Relaxed structures: P-6m2 WC(10-10) on P4/nmm BaHI(001)

13 cells of WC(10-10) on 5 of BaHI(001), with [1-21-2] along [120]; the film is strained by +3.2% and +0.7% in the plane and −1.2% along its normal. The learned potential PET-MAD placed the film on the substrate, for up to three pairs of terminations. DFT then relaxed up to 6 Å on each side of the interface, with the rest of the substrate held and the rest of the film rigid, and the same atoms of each slab alone.

The interface (30 Ba, 65 C, 30 H, 30 I and 65 W atoms), relaxed in r2SCAN+rVV10:
220
Lattice="4.7147 9.4294 0 -9.4294 4.7147 0 0 0 48" pbc="T T F"
I -7.072 4.715 6.851
I -2.358 4.715 6.851
I 2.357 4.715 6.851
I -2.358 9.429 6.851
I 2.357 9.429 6.851
Ba -4.715 2.358 8.262
Ba 0 2.358 8.262
Ba -4.715 7.073 8.262
Ba 0 7.073 8.262
Ba -4.715 11.787 8.262
H 0 -0.001 9.561
H -2.364 2.355 9.562
H -4.715 4.714 9.561
H 0 4.714 9.561
H -7.078 7.069 9.562
H -2.363 7.069 9.562
H 2.351 7.069 9.562
H -4.715 9.429 9.561
H 0 9.429 9.561
H -2.364 11.784 9.562
Ba -7.077 4.716 10.886
Ba -2.362 4.716 10.886
Ba 2.353 4.716 10.886
Ba -2.362 9.431 10.886
Ba 2.353 9.431 10.886
I -4.715 2.357 12.155
I 0 2.357 12.155
I -4.715 7.072 12.155
I 0 7.072 12.155
I -4.715 11.787 12.155
I -7.072 4.715 14.597
I -2.357 4.715 14.597
I 2.357 4.715 14.597
I -2.357 9.429 14.597
I 2.357 9.429 14.597
Ba -4.715 2.357 15.894
Ba 0 2.357 15.894
Ba -4.715 7.072 15.894
Ba 0 7.072 15.894
Ba -4.715 11.787 15.894
H 0 0 17.226
H -2.357 2.357 17.226
H -4.715 4.715 17.226
H 0 4.715 17.226
H -7.072 7.072 17.226
H -2.357 7.072 17.226
H 2.357 7.072 17.226
H -4.715 9.429 17.226
H 0 9.429 17.226
H -2.357 11.787 17.226
Ba -7.072 4.715 18.558
Ba -2.357 4.715 18.558
Ba 2.357 4.715 18.558
Ba -2.357 9.429 18.558
Ba 2.357 9.429 18.558
I -4.715 2.357 19.855
I 0 2.357 19.855
I -4.715 7.072 19.855
I 0 7.072 19.855
I -4.715 11.787 19.855
I -7.072 4.715 22.297
I -2.357 4.715 22.297
I 2.357 4.715 22.297
I -2.357 9.429 22.297
I 2.357 9.429 22.297
Ba -4.714 2.357 23.582
Ba 0.001 2.357 23.582
Ba -4.714 7.072 23.57
Ba 0 7.073 23.583
Ba -4.715 11.786 23.582
H -2.356 2.356 24.887
H -4.714 4.724 24.886
H 0 4.715 24.885
H -7.062 7.072 24.886
H -2.366 7.072 24.886
H 2.357 7.073 24.887
H -4.715 9.419 24.887
H 0.001 9.43 24.887
H 4.714 9.428 24.887
H -2.357 11.786 24.884
Ba -7.069 4.716 26.189
Ba -2.358 4.717 26.189
Ba -7.07 9.426 26.19
Ba -2.361 9.427 26.19
Ba 2.357 9.429 26.197
I -4.719 2.364 27.457
I 0.008 2.361 27.459
I -4.713 7.069 27.521
I -0.005 7.069 27.458
I -4.711 11.78 27.456
C 0.204 1.407 30.728
C -3.783 2.504 30.729
C -1.254 3.951 30.702
C -5.238 5.03 30.704
C 1.292 5.404 30.7
C -2.694 6.49 30.706
C -6.696 7.579 30.707
C -0.164 7.947 30.729
C -4.152 9.04 30.704
C 2.377 9.392 30.682
C -1.61 10.472 30.701
C -5.606 11.564 30.729
C -3.065 13.026 30.701
W -1.795 1.956 31.288
W -5.787 3.047 31.285
W 0.746 3.412 31.287
W -3.244 4.497 31.287
W -7.231 5.583 31.285
W -0.706 5.942 31.287
W -4.695 7.034 31.275
W 1.834 7.398 31.287
W -2.159 8.486 31.286
W 4.371 8.849 31.29
W -6.146 9.572 31.287
W 0.383 9.934 31.29
W -3.602 11.022 31.286
C -1.069 0.687 32.992
C -2.518 3.226 32.995
C -6.507 4.312 32.993
C 0.02 4.677 32.989
C -3.972 5.769 32.987
C 2.558 6.128 32.995
C -7.959 6.853 32.993
C -1.431 7.215 32.993
C -5.418 8.3 32.987
C 1.109 8.667 32.992
C -2.882 9.756 32.993
C -0.344 11.206 32.99
C -4.331 12.292 32.99
W -0.524 2.683 33.802
W -4.514 3.771 33.802
W 2.014 4.133 33.802
W -8.502 4.858 33.803
W -1.974 5.222 33.802
W -5.963 6.309 33.801
W 0.564 6.672 33.802
W -3.426 7.76 33.801
W 3.102 8.122 33.803
W -0.887 9.211 33.803
W -4.875 10.298 33.802
W 1.653 10.662 33.803
W -2.337 11.749 33.803
C 0.203 1.413 35.471
C -3.787 2.501 35.471
C -1.248 3.951 35.471
C -5.237 5.039 35.471
C 1.29 5.402 35.471
C -2.699 6.49 35.471
C -6.688 7.578 35.471
C -0.16 7.941 35.471
C -4.149 9.029 35.471
C 2.378 9.391 35.471
C -1.611 10.479 35.471
C -5.6 11.567 35.471
C -3.061 13.018 35.471
W -1.795 1.957 36.295
W -5.785 3.045 36.295
W 0.743 3.408 36.295
W -3.246 4.496 36.295
W -7.235 5.584 36.295
W -0.707 5.947 36.295
W -4.697 7.035 36.295
W 1.831 7.397 36.295
W -2.158 8.485 36.295
W 4.37 8.848 36.295
W -6.147 9.573 36.295
W 0.381 9.936 36.295
W -3.609 11.024 36.295
C -1.07 0.687 37.952
C -2.521 3.226 37.952
C -6.51 4.314 37.952
C 0.018 4.677 37.952
C -3.972 5.765 37.952
C 2.557 6.127 37.952
C -7.961 6.853 37.952
C -1.433 7.215 37.952
C -5.422 8.303 37.952
C 1.106 8.666 37.952
C -2.883 9.754 37.952
C -0.345 11.205 37.952
C -4.334 12.293 37.952
W -0.525 2.684 38.797
W -4.515 3.772 38.797
W 2.013 4.135 38.797
W -8.504 4.86 38.797
W -1.976 5.223 38.797
W -5.965 6.311 38.797
W 0.563 6.673 38.797
W -3.427 7.761 38.797
W 3.101 8.124 38.797
W -0.888 9.212 38.797
W -4.877 10.3 38.797
W 1.651 10.663 38.797
W -2.339 11.751 38.797
C 0.198 1.412 40.5
C -3.791 2.5 40.5
C -1.252 3.951 40.5
C -5.242 5.039 40.5
C 1.286 5.402 40.5
C -2.703 6.49 40.5
C -6.693 7.578 40.5
C -0.164 7.94 40.5
C -4.154 9.028 40.5
C 2.374 9.391 40.5
C -1.615 10.479 40.5
C -5.604 11.567 40.5
C -3.066 13.018 40.5
W -1.796 1.956 41.187
W -5.785 3.044 41.187
W 0.743 3.407 41.187
W -3.247 4.495 41.187
W -7.236 5.583 41.187
W -0.708 5.946 41.187
W -4.697 7.034 41.187
W 1.831 7.396 41.187
W -2.159 8.484 41.187
W 4.369 8.847 41.187
W -6.148 9.572 41.187
W 0.38 9.935 41.187
W -3.609 11.023 41.187

The strained slab of P-6m2 WC(10-10) alone (65 C and 65 W atoms), relaxed in r2SCAN+rVV10:
130
Lattice="4.7147 9.4294 0 -9.4294 4.7147 0 0 0 24" pbc="T T F"
C 0.2 1.414 6.768
C -3.79 2.502 6.768
C -1.251 3.953 6.768
C -5.24 5.041 6.768
C 1.288 5.403 6.768
C -2.702 6.491 6.768
C -6.691 7.579 6.768
C -0.163 7.942 6.768
C -4.152 9.03 6.768
C 2.376 9.393 6.768
C -1.614 10.481 6.768
C -5.603 11.569 6.768
C -3.065 13.019 6.768
W -1.795 1.958 7.339
W -5.785 3.046 7.339
W 0.743 3.408 7.339
W -3.246 4.496 7.339
W -7.235 5.584 7.339
W -0.707 5.947 7.339
W -4.697 7.035 7.339
W 1.831 7.398 7.339
W -2.158 8.486 7.339
W 4.37 8.849 7.339
W -6.147 9.574 7.339
W 0.381 9.936 7.339
W -3.609 11.024 7.339
C -1.071 0.688 9.046
C -2.521 3.227 9.047
C -6.511 4.315 9.047
C 0.017 4.677 9.046
C -3.972 5.765 9.046
C 2.556 6.128 9.047
C -7.961 6.853 9.046
C -1.433 7.216 9.047
C -5.423 8.304 9.046
C 1.106 8.667 9.046
C -2.884 9.755 9.047
C -0.345 11.205 9.046
C -4.334 12.293 9.046
W -0.526 2.683 9.856
W -4.515 3.771 9.856
W 2.013 4.134 9.856
W -8.505 4.859 9.856
W -1.977 5.222 9.856
W -5.966 6.31 9.856
W 0.562 6.672 9.856
W -3.427 7.76 9.856
W 3.101 8.123 9.856
W -0.889 9.211 9.856
W -4.878 10.299 9.856
W 1.65 10.662 9.856
W -2.339 11.75 9.856
C 0.201 1.413 11.524
C -3.789 2.501 11.524
C -1.25 3.952 11.524
C -5.239 5.04 11.524
C 1.288 5.403 11.524
C -2.701 6.491 11.524
C -6.69 7.579 11.524
C -0.162 7.941 11.524
C -4.152 9.029 11.524
C 2.377 9.392 11.524
C -1.613 10.48 11.524
C -5.602 11.568 11.524
C -3.064 13.019 11.524
W -1.797 1.958 12.349
W -5.787 3.046 12.349
W 0.741 3.409 12.349
W -3.248 4.497 12.349
W -7.237 5.585 12.349
W -0.709 5.947 12.349
W -4.699 7.035 12.349
W 1.829 7.398 12.349
W -2.16 8.486 12.349
W 4.368 8.849 12.349
W -6.149 9.574 12.349
W 0.379 9.937 12.349
W -3.611 11.025 12.349
C -1.072 0.688 14.005
C -2.523 3.227 14.005
C -6.512 4.315 14.005
C 0.016 4.677 14.005
C -3.974 5.765 14.005
C 2.555 6.128 14.005
C -7.963 6.853 14.005
C -1.435 7.216 14.005
C -5.424 8.304 14.005
C 1.104 8.667 14.005
C -2.885 9.755 14.005
C -0.347 11.205 14.005
C -4.336 12.293 14.005
W -0.527 2.684 14.851
W -4.517 3.772 14.851
W 2.011 4.135 14.851
W -8.506 4.861 14.851
W -1.978 5.223 14.851
W -5.967 6.311 14.851
W 0.561 6.674 14.851
W -3.429 7.762 14.851
W 3.099 8.124 14.851
W -0.89 9.213 14.851
W -4.879 10.3 14.851
W 1.649 10.663 14.851
W -2.341 11.751 14.851
C 0.196 1.413 16.554
C -3.793 2.501 16.554
C -1.254 3.951 16.554
C -5.244 5.04 16.554
C 1.284 5.402 16.554
C -2.705 6.49 16.554
C -6.695 7.578 16.554
C -0.166 7.941 16.554
C -4.156 9.029 16.554
C 2.372 9.392 16.554
C -1.617 10.479 16.554
C -5.606 11.568 16.554
C -3.068 13.018 16.554
W -1.798 1.957 17.241
W -5.787 3.045 17.241
W 0.741 3.407 17.241
W -3.249 4.495 17.241
W -7.238 5.583 17.241
W -0.71 5.946 17.241
W -4.699 7.034 17.241
W 1.829 7.397 17.241
W -2.161 8.485 17.241
W 4.367 8.847 17.241
W -6.15 9.573 17.241
W 0.378 9.935 17.241
W -3.611 11.023 17.241
